Relaxed structures from a DFT study of an O vacancy near the interface of amorphous Al2O3 on amorphous In3GaZn2O8

They can include metastable forms and reference structures, such as a clean host or a free molecule. Learned potentials proposed many of the starting structures, and made any amorphous part.

A reaction's end (Al52Ga10In30O157Zn20), relaxed in r2SCAN:
269
Lattice="11 0 0 0 11 0 0 0 26.1985" pbc="T T T"
O 7.536 9.464 0.25
O 0.331 10.056 0.207
In 8.23 3.509 0.421
In 2.56 3.739 0.64
O 5.537 7.173 0.63
Zn 6.936 0.226 0.808
Zn 3.595 0.329 0.763
O 9.241 5.163 1.02
Ga 5.739 5.284 1.045
O 5.992 3.187 1.147
In 3.454 7.446 1.093
In 9.382 9.075 1.102
O 1.303 7.716 1.157
O 3.858 5.221 1.399
In 0.11 5.998 1.47
Zn 0.018 2.477 1.634
O 3.272 9.665 1.732
O 9.157 2.243 1.766
O 3.314 2.025 1.888
Zn 1.333 9.688 1.952
O 1.053 4 2.292
O 5.86 0.111 2.439
O 9.473 7.462 2.435
O 0.848 0.802 2.5
O 8.838 10.493 2.591
Zn 8.465 5.704 2.73
In 5.375 2.114 2.791
O 6.527 5.634 2.759
O 3.914 7.26 3.165
Ga 10.334 0.114 3.449
Ga 2.324 1.534 3.409
Zn 4.117 5.212 3.396
Zn 8.857 2.741 3.601
In 4.28 9.426 3.562
O 0.245 9.455 3.636
O 0.603 6.52 3.675
O 7.157 1.967 4.031
O 9.476 4.514 4.031
O 4.683 3.505 4.152
Ga 10.208 7.732 4.155
O 6.149 8.926 4.224
In 7.238 10.72 4.179
O 3.463 0.331 4.272
In 0.699 4.441 4.382
Zn 2.35 7.096 4.38
O 10.076 1.477 4.608
In 6.444 6.89 4.608
O 1.812 2.573 4.833
O 2.704 5.261 4.884
O 8.555 7.167 5.046
O 2.997 8.709 5.276
Zn 1.215 9.475 5.357
O 6.873 5.001 5.679
O 8.695 10.207 5.688
In 6.246 2.836 5.75
O 10.849 8.138 5.935
O 6.094 0.549 5.987
In 3.444 3.729 6.038
Zn 4.132 0.329 6.051
In 8.966 5.006 6.078
Zn 1.242 1.557 6.441
O 0.097 4.847 6.357
O 5.239 6.965 6.351
In 9.229 1.075 6.493
O 8.169 2.951 6.737
O 1.216 10.644 6.844
In 8.858 8.429 6.905
Zn 0.395 6.582 7.086
In 3.91 8.214 7.21
Zn 5.88 5.431 7.335
O 10.73 1.986 7.496
O 2.327 2.723 7.573
O 9.376 6.465 7.678
O 4.24 10.293 7.664
O 1.813 7.761 7.903
In 6.407 10.791 7.982
O 7.189 8.81 8.133
O 4.223 4.743 8.188
Ga 0.957 9.475 8.212
O 8.345 0.602 8.363
O 5.899 1.796 8.733
In 3.981 2.65 8.789
In 7.788 2.803 8.845
O 10.195 9.188 8.803
O 6.892 4.824 8.95
In 0.433 3.031 9.072
Zn 8.68 5.621 9.273
O 4.393 8.095 9.356
O 9.501 3.857 9.679
Zn 2.33 7.487 9.844
O 1.796 9.693 9.851
In 3.918 10.153 9.905
In 9.281 0.061 10.123
O 3.254 1.136 10.073
In 4.944 5.191 10.132
In 6.602 8.296 10.101
O 6.034 10.394 10.199
O 1.944 3.677 10.324
Ga 10.205 8.058 10.346
O 10.826 1.384 10.384
O 8.546 7.222 10.438
O 0.574 6.897 10.613
Zn 1.452 0.452 10.686
O 7.949 1.67 10.823
O 4.728 3.22 10.772
Zn 5.977 1.539 10.869
O 3.251 6.282 11.086
O 6.071 6.511 11.236
O 9.879 9.533 11.511
Ga 3.084 2.649 11.594
In 9.284 2.919 11.794
In 1.491 5.254 11.809
O 3.711 9.56 12.031
Zn 7.941 6.335 12.134
In 4.497 7.513 12.295
O 2.082 1.243 12.352
O 10.891 3.985 12.382
O 7.991 4.483 12.562
O 6.278 8.683 12.551
O 5.248 1.28 12.683
O 2.91 4.006 12.842
Zn 5.457 10.405 12.818
O 9.994 1.405 13.29
Ga 9.914 8.974 13.286
O 8.685 7.574 13.476
Ga 0.81 1.43 13.617
O 0.612 8.376 13.713
In 2.428 9.487 13.653
O 0.935 5.654 13.994
O 3.413 7.554 14
Al 10.964 4.223 14.113
Ga 5.858 2.095 14.187
O 5.681 3.939 14.212
Al 7.543 4.21 14.25
Zn 3.835 4.503 14.349
O 7.671 2.412 14.474
In 7.117 8.519 14.532
O 1.263 10.943 14.603
O 0.915 2.882 14.732
O 6.3 10.438 14.662
O 9.385 9.924 14.804
Al 0.743 7.08 14.921
O 9.441 4.508 14.971
In 9.119 1.08 15.204
O 7.277 5.707 15.318
O 3.043 9.396 15.722
O 10.198 7.251 15.831
Al 3.626 7.645 15.844
O 5.216 1.583 15.908
O 4.034 5.773 15.886
Al 8.964 5.964 15.921
O 5.61 7.688 15.904
O 1.906 6.893 16.204
Al 6.112 0.071 16.274
O 2.986 3.532 16.28
Al 9.749 8.955 16.29
Al 1.795 10.527 16.285
Al 5.763 5.853 16.353
Al 1.208 2.65 16.489
O 8.063 8.468 16.598
O 10.368 2.064 16.681
Al 2.357 5.201 16.683
O 7.796 0.398 16.776
O 2.036 1.152 16.886
Al 4.516 2.875 16.948
O 0.256 9.722 16.945
O 0.624 4.318 17.04
O 5.721 4.184 17.194
Al 9.759 3.577 17.398
O 5.47 9.853 17.378
O 8.868 5.157 17.497
Al 6.521 8.284 17.463
O 8.018 2.885 17.823
O 6.598 6.418 17.938
O 3.835 7.759 17.852
Al 7.244 4.462 18.093
O 2.563 10.267 18.219
Al 7.889 1.228 18.334
Al 4.063 9.414 18.336
O 2.525 5.316 18.44
O 4.187 2.047 18.451
Al 2.52 1.151 18.715
Al 0.804 9.632 18.683
O 1.405 2.589 18.821
Al 2.686 6.976 18.941
Al 1.082 4.388 19.076
O 6.441 0.619 19.159
O 10.166 3.505 19.188
O 1.301 8.011 19.16
O 6.792 8.565 19.226
O 10.125 9.108 19.288
O 9.3 0.897 19.36
O 0.006 5.768 19.441
Al 10.858 1.867 19.546
O 0.757 0.222 19.569
Al 7.177 6.832 19.67
O 7.468 4.764 19.851
Al 10.631 7.453 19.908
Al 5.051 1.572 19.965
Al 9.401 5.055 19.957
O 8.888 6.827 20.027
O 4.497 9.387 20.132
Al 6.346 10.018 20.276
Al 9.447 10.373 20.268
O 3.322 0.911 20.401
O 3.394 6.805 20.546
O 1.8 4.338 20.904
O 5.895 6.42 20.854
O 5.888 2.861 20.964
O 7.934 10.234 21.064
O 0.401 1.923 21.287
Al 6.104 4.666 21.308
Al 4.789 7.794 21.288
O 5.535 0.393 21.382
Al 0.915 0.209 21.474
O 2.043 9.844 21.548
Al 3.76 10.512 21.478
O 9.802 4.654 21.635
Al 2.908 5.521 21.643
O 0.115 7.445 21.623
O 10.37 10.426 21.75
O 6.129 8.809 21.962
Al 1.336 3.119 22.092
O 4.329 4.597 22.202
Al 6.478 1.699 22.3
Al 1.662 8.173 22.391
Al 0.075 5.774 22.53
O 3.588 8.285 22.582
O 8.14 2.301 22.689
Al 7.516 9.591 22.651
O 7.144 4.87 22.822
O 1.852 6.322 22.81
O 2.728 2.429 23.005
Al 8.781 4.104 22.977
O 0.603 4.063 23.342
O 3.943 10.928 23.295
O 0.98 0.428 23.44
Al 10.407 10.009 23.444
Al 4.112 3.415 23.51
O 8.932 8.91 23.474
O 6.99 0.093 23.563
O 5.557 2.4 23.684
O 9.778 5.897 23.774
Al 2.612 0.874 23.882
O 0.698 8.81 23.862
O 4.948 6.43 24.098
Al 6.502 5.763 24.234
Al 4.09 7.903 24.211
Al 8.518 1.516 24.263
Al 5.375 10.799 24.345
Al 9.194 7.388 24.422
O 9.797 0.327 24.582
O 9.302 3.365 24.604
O 7.498 7.118 24.84
O 5.334 9.096 24.816
Al 0.031 3.86 24.976
O 3.983 3.388 25.295
O 2.763 8.044 25.346
Al 0.496 0.608 25.383
O 2.316 0.637 25.562
Al 5.658 2.581 25.589
O 6.562 4.609 25.576
Al 0.965 8.398 25.625
O 7.435 1.779 25.659
O 5.163 0.757 25.829
O 10.208 7.774 25.803
Al 6.499 8.215 25.827
O 0.406 2.336 25.874
O 0.995 4.951 25.979

A reaction's end (Al52Ga10H2In30O157Zn20), relaxed in HSE06:
271
Lattice="11 0 0 0 11 0 0 0 26.1985" pbc="T T T"
O 7.555 9.416 0.238
O 0.345 10.001 0.183
In 8.243 3.48 0.469
In 2.595 3.754 0.649
O 5.562 7.116 0.619
Zn 6.929 0.171 0.782
Zn 3.614 0.338 0.767
In 9.416 9.078 1.049
Ga 5.75 5.243 1.067
In 3.498 7.412 1.112
O 1.352 7.649 1.138
O 6.018 3.138 1.161
O 9.199 5.116 1.174
In 0.084 5.986 1.412
O 3.898 5.153 1.515
Zn 0.054 2.473 1.587
O 3.3 9.631 1.671
O 9.204 2.226 1.786
O 3.329 2.042 1.894
Zn 1.374 9.653 1.918
O 1.066 4.022 2.238
O 9.572 7.473 2.336
O 5.867 0.078 2.422
O 0.834 0.797 2.436
O 8.852 10.44 2.593
In 5.439 2.052 2.797
O 6.48 5.537 2.796
Zn 8.461 5.761 2.864
O 4.033 7.288 3.155
Ga 10.361 0.091 3.397
Ga 2.287 1.544 3.38
Zn 4.236 4.904 3.509
In 4.299 9.437 3.507
Zn 8.956 2.665 3.641
O 0.274 9.437 3.567
O 0.637 6.503 3.689
O 7.238 1.918 4.026
Ga 10.21 7.711 4.076
O 3.331 0.235 4.165
O 9.592 4.415 4.16
O 6.17 8.937 4.153
In 7.265 10.706 4.183
O 4.753 3.208 4.319
In 0.753 4.444 4.324
Zn 2.444 7.063 4.28
In 6.285 6.909 4.515
O 10.05 1.331 4.662
O 1.635 2.558 4.741
O 8.479 6.911 4.712
O 2.851 5.238 4.85
O 2.978 8.691 5.232
Zn 1.204 9.466 5.294
H 3.867 2.291 5.564
O 6.648 4.963 5.659
O 5.986 0.501 5.84
In 6.311 2.773 5.755
O 10.655 8.219 5.835
O 8.554 10.239 5.841
Zn 4.031 0.266 5.928
In 8.752 5.061 5.963
H 3.674 2.089 6.29
O 5.22 7.112 6.322
Zn 1.24 1.648 6.418
O 0.563 5.017 6.442
In 9.214 1.109 6.569
O 8.264 3.075 6.682
O 1.231 10.687 6.733
In 2.57 4.69 6.805
Zn 0.238 6.793 7.065
In 8.828 8.541 7.052
In 3.87 8.325 7.204
Zn 5.815 5.595 7.311
O 9.252 6.43 7.482
O 10.765 1.908 7.575
O 2.299 2.829 7.637
O 4.163 10.387 7.613
O 5.734 2.399 7.824
O 1.793 7.819 7.803
In 6.291 10.814 7.855
Ga 0.98 9.558 8.136
O 4.066 5.035 8.195
O 7.133 8.879 8.207
O 8.079 0.836 8.33
O 10.308 8.945 8.669
In 3.959 2.832 8.819
In 7.608 2.956 8.784
O 6.847 5.02 8.879
Zn 8.69 5.734 9.235
In 0.221 2.899 9.252
O 4.108 8.222 9.333
O 9.387 3.929 9.632
Zn 2.429 7.372 9.767
O 1.681 10.002 9.751
In 3.759 10.258 9.928
O 5.821 10.715 10.023
O 3.581 1.323 10.227
In 5.115 5.381 10.167
In 8.611 0.13 10.304
O 1.834 3.629 10.297
Ga 10.437 8.114 10.375
In 7.083 8.781 10.395
O 10.325 1.389 10.494
O 8.815 7.23 10.484
O 4.817 3.437 10.644
O 0.761 6.852 10.577
O 7.583 2.017 10.774
Zn 0.668 0.07 11.004
Zn 5.68 1.634 11.015
O 6.222 6.833 11.125
O 3.397 6.233 11.162
Ga 2.889 2.528 11.527
O 10.516 9.491 11.651
In 9.185 2.957 11.774
In 1.546 5.22 11.805
Zn 8.031 6.386 12.113
O 3.667 9.618 12.063
O 1.76 1.169 12.174
In 4.575 7.65 12.215
O 10.84 4.021 12.346
O 7.965 4.551 12.585
O 6.291 8.894 12.586
O 2.87 3.855 12.8
O 5.07 1.362 12.854
Zn 5.328 10.503 12.986
Ga 10.036 8.955 13.341
O 9.932 1.458 13.361
O 8.683 7.681 13.448
Ga 0.757 1.387 13.656
In 2.434 9.391 13.702
O 0.669 8.304 13.893
O 0.992 5.59 14.025
O 3.557 7.555 13.981
Al 10.967 4.185 14.08
Ga 5.827 2.149 14.294
O 5.674 3.989 14.252
Al 7.54 4.233 14.261
Zn 3.814 4.483 14.282
O 7.642 2.443 14.51
In 7.16 8.608 14.556
O 1.336 10.928 14.605
O 0.928 2.857 14.727
O 6.303 10.489 14.74
O 9.437 9.929 14.828
O 9.468 4.503 14.962
Al 0.75 6.977 15.013
In 9.08 1.096 15.242
O 7.314 5.686 15.36
Al 3.68 7.612 15.837
O 3.068 9.354 15.751
O 4.062 5.741 15.877
O 10.194 7.205 15.879
O 5.657 7.671 15.915
O 5.231 1.596 16
Al 8.989 5.907 15.959
O 1.954 6.844 16.239
O 3.002 3.501 16.293
Al 9.781 8.937 16.3
Al 1.825 10.5 16.302
Al 6.122 0.087 16.36
Al 5.787 5.831 16.356
Al 1.219 2.626 16.487
O 8.083 8.507 16.608
O 10.377 2.05 16.683
Al 2.412 5.163 16.706
O 7.813 0.406 16.818
O 2.037 1.128 16.912
Al 4.519 2.883 17.014
O 0.29 9.688 16.959
O 0.653 4.281 17.075
O 5.732 4.18 17.236
Al 9.786 3.537 17.443
O 5.491 9.828 17.413
O 8.904 5.114 17.53
Al 6.55 8.262 17.474
O 8.037 2.868 17.863
O 6.645 6.397 17.944
O 3.873 7.721 17.867
Al 7.265 4.448 18.114
O 2.59 10.242 18.233
Al 4.082 9.376 18.349
Al 7.912 1.218 18.38
O 4.189 2.043 18.504
O 2.562 5.276 18.461
Al 2.533 1.122 18.74
Al 0.834 9.599 18.693
O 1.425 2.554 18.861
Al 2.714 6.941 18.945
Al 1.108 4.353 19.082
O 6.453 0.602 19.175
O 10.192 3.469 19.218
O 1.33 7.976 19.164
O 6.812 8.533 19.24
O 10.159 9.076 19.299
O 9.33 0.87 19.383
O 0.035 5.734 19.451
O 0.781 0.186 19.584
Al 10.888 1.836 19.576
Al 7.204 6.804 19.681
O 7.488 4.745 19.869
Al 10.662 7.419 19.911
Al 5.066 1.545 19.999
Al 9.425 5.03 19.959
O 8.918 6.798 20.022
O 4.519 9.357 20.143
Al 6.365 9.988 20.288
Al 9.48 10.34 20.276
O 3.338 0.873 20.427
O 3.424 6.774 20.551
O 1.83 4.309 20.913
O 5.925 6.391 20.87
O 5.915 2.832 20.992
O 7.961 10.207 21.064
O 0.437 1.879 21.309
Al 6.132 4.638 21.327
Al 4.818 7.766 21.289
O 5.559 0.366 21.396
Al 0.947 0.165 21.482
Al 3.784 10.471 21.488
O 9.82 4.627 21.633
Al 2.936 5.492 21.647
O 0.141 7.408 21.625
O 2.07 9.801 21.559
O 10.399 10.39 21.757
O 6.154 8.79 21.961
Al 1.372 3.086 22.091
O 4.351 4.569 22.218
Al 6.509 1.67 22.327
Al 1.688 8.133 22.391
Al 0.099 5.736 22.514
O 3.616 8.244 22.586
O 8.166 2.287 22.717
Al 7.539 9.575 22.652
O 7.167 4.842 22.842
O 1.872 6.286 22.808
O 2.752 2.406 23.029
Al 8.815 4.108 22.996
O 0.615 4.028 23.325
O 3.963 10.895 23.299
O 1.008 0.383 23.446
Al 10.434 9.975 23.448
Al 4.138 3.391 23.525
O 8.952 8.885 23.477
O 7.001 0.065 23.561
O 5.578 2.375 23.703
O 9.785 5.858 23.75
Al 2.636 0.841 23.884
O 0.725 8.771 23.858
O 4.985 6.401 24.11
Al 4.119 7.866 24.213
Al 8.569 1.528 24.286
Al 6.527 5.722 24.256
Al 5.395 10.767 24.34
Al 9.221 7.354 24.402
O 9.821 0.302 24.578
O 9.325 3.354 24.63
O 7.533 7.075 24.843
O 5.358 9.063 24.818
Al 0.068 3.801 24.955
O 4.013 3.382 25.311
O 2.799 7.981 25.348
Al 0.527 0.562 25.368
O 2.338 0.595 25.557
Al 5.69 2.557 25.596
O 6.582 4.575 25.605
Al 1.005 8.339 25.612
O 7.471 1.76 25.671
O 5.192 0.731 25.822
O 0.43 2.287 25.841
O 10.246 7.715 25.78
Al 6.52 8.165 25.815
O 0.996 4.907 25.958

A reaction's end (Al52Ga10H2In30O157Zn20), relaxed in HSE06:
271
Lattice="11 0 0 0 11 0 0 0 26.1985" pbc="T T T"
O 7.539 9.428 0.246
O 0.333 10.02 0.196
In 8.255 3.489 0.39
O 5.545 7.143 0.616
In 2.579 3.723 0.651
Zn 6.938 0.192 0.794
Zn 3.6 0.292 0.753
O 9.211 5.152 1.033
Ga 5.747 5.264 1.037
In 3.461 7.42 1.076
O 1.304 7.662 1.129
In 9.377 9.039 1.093
O 5.992 3.163 1.15
O 3.88 5.18 1.413
In 0.092 5.961 1.438
Zn 0.063 2.4 1.588
O 9.195 2.22 1.7
O 3.284 9.616 1.707
O 3.312 1.996 1.901
Zn 1.346 9.649 1.935
O 1.039 3.962 2.26
O 5.886 0.082 2.434
O 9.472 7.442 2.427
O 0.858 0.755 2.503
O 8.859 10.443 2.597
Zn 8.442 5.693 2.74
In 5.364 2.063 2.769
O 6.479 5.614 2.795
O 3.928 7.24 3.125
Ga 2.336 1.451 3.427
Zn 4.219 5.15 3.401
Ga 10.349 0.062 3.455
Zn 8.921 2.693 3.535
O 0.6 6.478 3.635
O 0.272 9.416 3.634
In 4.281 9.361 3.551
O 7.194 1.946 3.924
O 9.459 4.482 4.009
Ga 10.232 7.706 4.134
O 3.478 0.218 4.205
O 4.715 3.381 4.236
In 7.252 10.709 4.186
In 0.682 4.403 4.322
Zn 2.362 7.036 4.314
O 6.149 8.921 4.254
O 10.053 1.429 4.589
In 6.473 6.897 4.655
O 1.778 2.522 4.819
O 2.737 5.194 4.775
O 8.569 7.156 5.033
O 2.997 8.611 5.266
Zn 1.252 9.432 5.367
In 6.435 2.845 5.633
O 6.922 4.988 5.699
O 8.7 10.214 5.708
O 10.852 8.11 5.915
Zn 4.17 0.323 6.045
O 6.139 0.632 5.964
In 3.309 3.648 5.953
In 8.999 5.01 6.057
O 0.103 4.861 6.27
O 5.213 6.871 6.325
In 9.329 1.05 6.521
Zn 1.453 1.526 6.633
H 3.421 1.584 6.655
O 8.26 2.93 6.743
H 5.042 3.335 6.762
In 8.897 8.421 6.895
O 1.246 10.581 6.862
Zn 0.408 6.562 7.076
In 3.918 8.138 7.197
Zn 5.859 5.369 7.369
O 10.833 1.855 7.574
O 4.371 10.143 7.609
O 2.195 3.102 7.669
O 9.394 6.444 7.661
O 1.825 7.716 7.909
In 6.427 10.803 7.954
O 7.216 8.806 8.072
Ga 0.977 9.43 8.229
O 4.232 4.824 8.345
O 8.351 0.608 8.373
O 5.864 1.8 8.771
In 3.925 2.716 8.792
In 7.773 2.791 8.838
O 10.212 9.168 8.8
O 6.918 4.787 8.964
In 0.415 3.053 9.105
Zn 8.688 5.61 9.263
O 4.401 8.055 9.354
O 9.502 3.84 9.672
In 3.944 10.136 9.838
O 3.223 1.092 9.91
Zn 2.333 7.473 9.861
O 1.827 9.657 9.853
In 6.581 8.254 9.992
In 9.288 0.096 10.14
In 4.938 5.188 10.226
O 6.051 10.329 10.171
O 10.844 1.375 10.412
O 1.883 3.712 10.402
O 8.533 7.222 10.421
Ga 10.186 8.069 10.353
O 0.555 6.914 10.64
Zn 1.496 0.461 10.653
O 7.954 1.695 10.826
O 4.661 3.208 10.808
Zn 5.957 1.552 10.859
O 3.239 6.306 11.145
O 6.071 6.549 11.227
O 9.853 9.541 11.513
Ga 3.018 2.756 11.634
In 9.269 2.94 11.819
In 1.452 5.311 11.856
O 3.706 9.581 12.03
Zn 7.927 6.381 12.153
O 2.107 1.295 12.322
In 4.492 7.553 12.297
O 10.869 3.999 12.41
O 7.998 4.516 12.594
O 6.248 8.654 12.645
O 5.328 1.265 12.69
Zn 5.47 10.394 12.833
O 2.888 4.086 12.889
O 10.02 1.426 13.31
Ga 9.914 8.993 13.297
O 8.682 7.61 13.499
Ga 0.839 1.448 13.607
O 0.611 8.398 13.743
In 2.446 9.467 13.668
O 0.88 5.684 13.998
O 3.427 7.559 14.016
Al 10.958 4.226 14.137
Ga 5.898 2.077 14.204
O 5.699 3.92 14.23
Al 7.551 4.216 14.275
Zn 3.868 4.501 14.383
O 7.702 2.421 14.485
In 7.112 8.533 14.568
O 1.326 10.966 14.584
O 0.933 2.893 14.738
O 6.329 10.46 14.692
O 9.413 9.95 14.819
Al 0.735 7.096 14.945
O 9.45 4.503 15.021
In 9.14 1.094 15.214
O 7.289 5.702 15.351
O 3.046 9.39 15.739
O 5.245 1.591 15.927
O 4.05 5.779 15.914
O 10.194 7.262 15.857
Al 3.631 7.642 15.857
O 5.623 7.688 15.933
Al 8.973 5.967 15.951
O 1.913 6.878 16.207
Al 6.139 0.081 16.302
O 3.008 3.536 16.291
Al 9.754 8.972 16.296
Al 1.808 10.536 16.279
Al 5.774 5.861 16.383
Al 1.221 2.652 16.495
O 8.068 8.493 16.609
O 10.383 2.072 16.682
Al 2.375 5.199 16.701
O 7.822 0.416 16.791
O 2.047 1.155 16.89
O 0.272 9.729 16.942
Al 4.538 2.88 16.96
O 0.646 4.316 17.051
O 5.736 4.19 17.218
Al 9.777 3.582 17.401
O 5.486 9.857 17.395
O 8.891 5.164 17.529
Al 6.532 8.288 17.479
O 8.039 2.897 17.836
O 3.838 7.761 17.861
O 6.62 6.419 17.953
Al 7.262 4.469 18.106
O 2.574 10.274 18.225
Al 7.909 1.241 18.345
Al 4.069 9.416 18.334
O 4.201 2.048 18.457
O 2.533 5.316 18.453
Al 2.539 1.152 18.714
Al 0.817 9.632 18.678
O 1.421 2.582 18.828
Al 2.691 6.976 18.947
Al 1.089 4.383 19.078
O 6.459 0.628 19.163
O 10.193 3.505 19.189
O 1.311 8.014 19.163
O 6.796 8.557 19.239
O 10.137 9.106 19.278
O 9.318 0.902 19.366
O 0.023 5.768 19.449
Al 10.878 1.864 19.549
O 0.762 0.212 19.575
Al 7.191 6.827 19.683
O 7.478 4.768 19.862
Al 9.416 5.058 19.948
Al 10.644 7.453 19.907
Al 5.066 1.571 19.966
O 8.903 6.826 20.025
O 4.506 9.389 20.131
Al 6.356 10.019 20.276
Al 9.467 10.373 20.259
O 3.341 0.909 20.398
O 3.411 6.799 20.544
O 1.818 4.33 20.903
O 5.911 6.418 20.87
O 5.894 2.864 20.969
O 7.95 10.227 21.052
O 0.422 1.91 21.288
Al 6.117 4.664 21.317
Al 4.8 7.795 21.282
O 5.553 0.397 21.38
Al 0.925 0.195 21.475
Al 3.774 10.511 21.469
O 9.811 4.646 21.625
Al 2.921 5.516 21.642
O 0.126 7.441 21.62
O 2.061 9.839 21.554
O 10.382 10.412 21.745
O 6.133 8.82 21.954
Al 1.355 3.111 22.084
O 4.336 4.59 22.215
Al 6.486 1.706 22.298
Al 1.673 8.161 22.386
Al 0.082 5.763 22.512
O 3.596 8.265 22.579
Al 7.526 9.59 22.636
O 8.145 2.299 22.693
O 7.154 4.857 22.831
O 1.855 6.312 22.799
O 2.736 2.419 23.012
Al 8.802 4.111 22.981
O 0.611 4.054 23.326
O 3.96 10.921 23.282
O 0.993 0.411 23.433
Al 10.407 9.979 23.43
Al 4.12 3.401 23.515
O 8.932 8.891 23.457
O 7.007 0.083 23.56
O 5.561 2.385 23.688
O 9.773 5.885 23.747
Al 2.625 0.856 23.873
O 0.703 8.793 23.856
O 4.961 6.422 24.108
Al 8.518 1.489 24.249
Al 6.507 5.744 24.238
Al 4.097 7.89 24.206
Al 5.388 10.789 24.331
Al 9.195 7.371 24.403
O 9.803 0.301 24.559
O 9.325 3.352 24.6
O 7.506 7.098 24.83
O 5.339 9.085 24.809
Al 0.063 3.804 24.955
Al 0.512 0.559 25.348
O 3.989 3.366 25.3
O 2.769 8.013 25.338
O 2.33 0.582 25.544
O 7.442 1.769 25.645
Al 5.667 2.56 25.591
O 6.571 4.593 25.585
Al 0.966 8.371 25.615
O 5.177 0.736 25.823
O 0.435 2.283 25.834
O 10.204 7.754 25.786
Al 6.499 8.189 25.809
O 0.999 4.894 25.977
